Relaxed surfaces of HfTaMoPb (C2/m)

Miller indices refer to the conventional cell with roughly a = 4.7 Å, b = 4.7 Å, c = 15.8 Å, beta = 97.8°. A slab's termination, or an adsorbate's site, needn't be the most stable one. Unless it was free, the lattice is the bulk crystal's, which may come from another functional.

A (001) slab (4 Hf, 4 Mo, 4 Pb and 4 Ta atoms), relaxed in r2SCAN:
16
Lattice="4.664 0 0 0 4.6717 0 0 0 27.4573" pbc="T T F"
Pb 2.313 4.583 7.123
Pb 4.645 2.245 7.713
Hf 2.313 2.246 9.746
Hf 4.645 4.581 9.745
Mo 4.645 2.242 11.33
Mo 2.313 4.578 11.349
Ta 2.313 2.237 12.847
Ta 4.645 4.573 12.846
Ta 4.645 2.235 14.621
Ta 2.313 4.571 14.623
Mo 2.313 2.231 16.138
Mo 4.645 4.567 16.119
Hf 4.645 2.227 17.723
Hf 2.313 4.563 17.724
Pb 2.313 2.227 19.755
Pb 4.645 4.561 20.345

A (001) slab with H added as an adsorbate (1 H, 8 Hf, 8 Mo, 8 Pb and 8 Ta atoms), relaxed in r2SCAN with the first 24 atoms held:
33
Lattice="4.664 4.6717 0 -4.664 4.6717 0 0 0 27.4573" pbc="T T F"
Pb -2.351 4.583 5.873
Pb 2.313 4.583 5.873
Pb -0.019 2.245 6.463
Pb -0.019 6.917 6.463
Hf -0.019 4.581 8.495
Hf -2.351 6.917 8.496
Hf 2.313 6.917 8.496
Hf -0.019 9.253 8.495
Mo -0.019 2.242 10.08
Mo -2.351 4.578 10.099
Mo 2.313 4.578 10.099
Mo -0.019 6.913 10.08
Ta -0.019 4.573 11.596
Ta -2.351 6.909 11.597
Ta 2.313 6.909 11.597
Ta -0.019 9.245 11.596
Ta -0.019 2.235 13.371
Ta -2.351 4.571 13.373
Ta 2.313 4.571 13.373
Ta -0.019 6.907 13.371
Mo -0.019 4.567 14.869
Mo -2.351 6.903 14.888
Mo 2.313 6.903 14.888
Mo -0.019 9.239 14.869
Hf -0.02 2.271 16.496
Hf -2.305 4.563 16.496
Hf 2.267 4.563 16.496
Hf -0.02 6.855 16.496
Pb -0.017 9.235 18.413
Pb -0.015 4.564 18.676
Pb -2.35 6.9 18.924
Pb 2.315 6.899 18.926
H -0.029 4.564 20.472

A (001) slab with H added as an adsorbate (1 H, 8 Hf, 8 Mo, 8 Pb and 8 Ta atoms), relaxed in r2SCAN with the first 24 atoms held:
33
Lattice="4.664 4.6717 0 -4.664 4.6717 0 0 0 27.4573" pbc="T T F"
Pb -2.351 4.583 5.873
Pb 2.313 4.583 5.873
Pb -0.019 2.245 6.463
Pb -0.019 6.917 6.463
Hf -0.019 4.581 8.495
Hf -2.351 6.917 8.496
Hf 2.313 6.917 8.496
Hf -0.019 9.253 8.495
Mo -0.019 2.242 10.08
Mo -2.351 4.578 10.099
Mo 2.313 4.578 10.099
Mo -0.019 6.913 10.08
Ta -0.019 4.573 11.596
Ta -2.351 6.909 11.597
Ta 2.313 6.909 11.597
Ta -0.019 9.245 11.596
Ta -0.019 2.235 13.371
Ta -2.351 4.571 13.373
Ta 2.313 4.571 13.373
Ta -0.019 6.907 13.371
Mo -0.019 4.567 14.869
Mo -2.351 6.903 14.888
Mo 2.313 6.903 14.888
Mo -0.019 9.239 14.869
Hf -0.02 2.228 16.478
Hf -2.351 4.563 16.464
Hf 2.312 4.563 16.467
Hf -0.019 6.897 16.48
H -2.341 4.562 18.434
Pb -2.357 6.944 18.723
Pb 2.312 6.853 18.724
Pb -0.035 4.563 18.983
Pb -0.008 9.235 18.975
